Relaxed structures from a DFT study of Zn on In's site in InGaZnO4 (P2/m)

They can include metastable forms and reference structures, such as a clean host or a free molecule. Learned potentials proposed many of the starting structures, and made any amorphous part.

A periodic cell (Ga24In23O96Zn25, charge -1), relaxed in HSEsol:
168
Lattice="-9.4319 3.2695 -8.5301 -1.9852 -9.8084 8.5301 -7.6937 6.5389 8.5301" pbc="T T T"
O -11.365 4.903 -5.377
O -8.537 3.279 -5.261
In -10.439 0.004 -4.267
In -7.569 1.645 -4.266
In -10.425 3.269 -4.265
O -6.603 0.008 -3.269
O -12.314 3.259 -3.268
O -9.494 -1.629 -3.155
O -9.485 1.636 -3.152
Zn -12.354 0.002 -1.294
Zn -6.645 0.003 -1.295
Zn -12.353 3.265 -1.303
Zn -6.641 3.275 -1.299
Zn -12.35 6.535 -1.303
Ga -9.486 -1.633 -1.22
Ga -9.487 1.636 -1.223
Ga -3.779 1.639 -1.227
Ga -9.478 4.905 -1.228
Ga -15.195 8.172 -1.228
O -10.396 -3.269 -1.035
O -10.392 0.004 -1.023
O -4.68 0.002 -1.031
O -10.389 3.272 -1.024
O -7.656 -1.627 -0.941
O -13.362 1.635 -0.897
O -7.655 1.642 -0.916
O -13.361 4.901 -0.913
O -9.473 -4.905 0.898
O -9.471 -1.639 0.901
O -3.774 -1.646 0.908
O -9.475 1.633 0.92
O -3.764 1.627 0.917
O -15.182 4.911 0.923
O -9.475 4.904 0.918
O -15.184 8.176 0.914
O -12.443 -3.274 1.024
O -6.739 -3.27 0.972
O -12.44 -0.001 1.036
O -6.735 -0.002 1.007
O -1.029 -0.003 1.025
O -12.442 3.273 1.034
O -6.739 3.267 1.032
O -12.445 6.541 1.027
Ga -7.639 -4.9 1.247
Ga -13.35 -1.637 1.221
Ga -1.941 -1.636 1.229
Ga -13.349 1.636 1.227
Ga -7.64 1.63 1.228
Ga -13.349 4.906 1.229
Zn -10.483 -6.534 1.304
Zn -10.482 -3.271 1.295
Ga -7.637 -1.641 1.252
Zn -10.479 -0.006 1.306
Zn -4.777 -0.006 1.3
Zn -10.483 3.269 1.304
Zn -16.194 6.543 1.304
Zn -4.798 -3.269 1.356
O -7.642 -4.904 3.138
O -7.638 -1.636 3.143
O -13.35 8.185 3.149
O -13.341 -1.64 3.156
O -1.947 -1.633 3.153
O -13.342 1.634 3.16
O -7.639 1.622 3.155
O -13.352 4.909 3.157
O -7.646 4.895 3.155
O -10.525 -3.272 3.259
O -4.867 -3.266 3.294
O -10.511 -0.014 3.272
O -4.814 0.002 3.263
O -16.239 3.276 3.273
O -10.522 3.265 3.273
O -4.815 3.261 3.27
O -16.237 6.545 3.272
O -10.524 6.541 3.267
In -6.703 -6.487 4.263
In -9.511 -4.884 4.253
In -3.897 -4.879 4.274
In -12.397 -3.274 4.268
Zn -6.702 -3.27 4.265
In -9.507 -1.66 4.257
In -3.893 -1.655 4.278
In -15.26 -1.639 4.256
In -6.7 -0.052 4.269
In -12.396 -0.009 4.268
In -15.265 1.635 4.266
In -9.549 1.624 4.266
In -3.85 1.624 4.267
In -12.409 3.27 4.276
In -6.701 3.254 4.266
In -15.269 4.908 4.275
In -9.556 4.904 4.265
In -12.411 6.554 4.265
O -8.536 -3.273 5.237
O -8.589 -6.542 5.268
O -2.893 -6.525 5.259
O -14.292 -3.276 5.259
O -2.879 -3.268 5.272
O -14.29 -0.007 5.258
O -8.586 0.001 5.273
O -14.299 3.27 5.262
O -8.588 3.267 5.264
O -5.765 -8.161 5.376
O -11.457 -4.906 5.378
O -5.766 -4.903 5.388
O -11.45 -1.643 5.38
O -5.761 -1.635 5.393
O -17.187 1.636 5.371
O -11.461 1.63 5.379
O -5.762 1.623 5.382
O -11.466 4.913 5.376
Zn -2.925 -6.533 7.225
Zn -8.606 -3.27 7.175
Zn -14.336 -0.002 7.231
Zn -8.627 -0.004 7.235
Zn -14.341 3.269 7.246
Zn -8.629 3.267 7.233
Zn -8.63 6.539 7.227
Ga -5.766 -4.898 7.279
Ga -11.461 -1.638 7.304
Ga -5.765 -1.639 7.284
Ga -17.18 1.634 7.304
Ga -11.472 1.638 7.312
Ga -5.764 1.63 7.307
Ga -11.474 4.902 7.311
O -6.669 -6.537 7.524
O -12.374 -3.271 7.505
O -18.088 -0.004 7.498
O -12.369 -0.004 7.497
O -6.669 -0.001 7.529
O -12.374 3.27 7.475
O -6.667 3.267 7.504
O -3.929 -8.173 7.611
O -9.63 -4.893 7.623
O -3.933 -4.901 7.63
O -6.664 -3.269 7.559
O -15.348 -1.642 7.609
O -9.626 -1.647 7.623
O -15.35 1.626 7.589
O -9.637 1.633 7.62
O -9.638 4.905 7.613
O -11.46 -1.633 9.441
O -11.471 1.647 9.438
O -5.748 -4.912 9.472
O -5.747 -1.626 9.473
O -14.429 0 9.532
O -8.724 -3.27 9.586
O -8.728 0.003 9.564
O -8.724 3.271 9.557
Ga -9.625 -1.638 9.749
Ga -3.917 -8.175 9.754
Zn -6.759 -6.542 9.826
Ga -9.624 -4.902 9.751
Zn -12.468 -3.268 9.828
Zn -6.757 -3.269 9.815
Ga -15.334 -1.63 9.754
Zn -12.471 0.004 9.826
Zn -6.762 0.002 9.83
Ga -9.637 1.638 9.758
O -9.637 -1.63 11.683
O -9.647 1.643 11.682
O -6.798 -3.27 11.799
O -12.511 -0.001 11.788
In -8.688 -3.27 12.785
In -11.549 -1.624 12.795
In -8.701 0.009 12.793
O -10.575 -3.266 13.788
O -7.746 -4.909 13.904
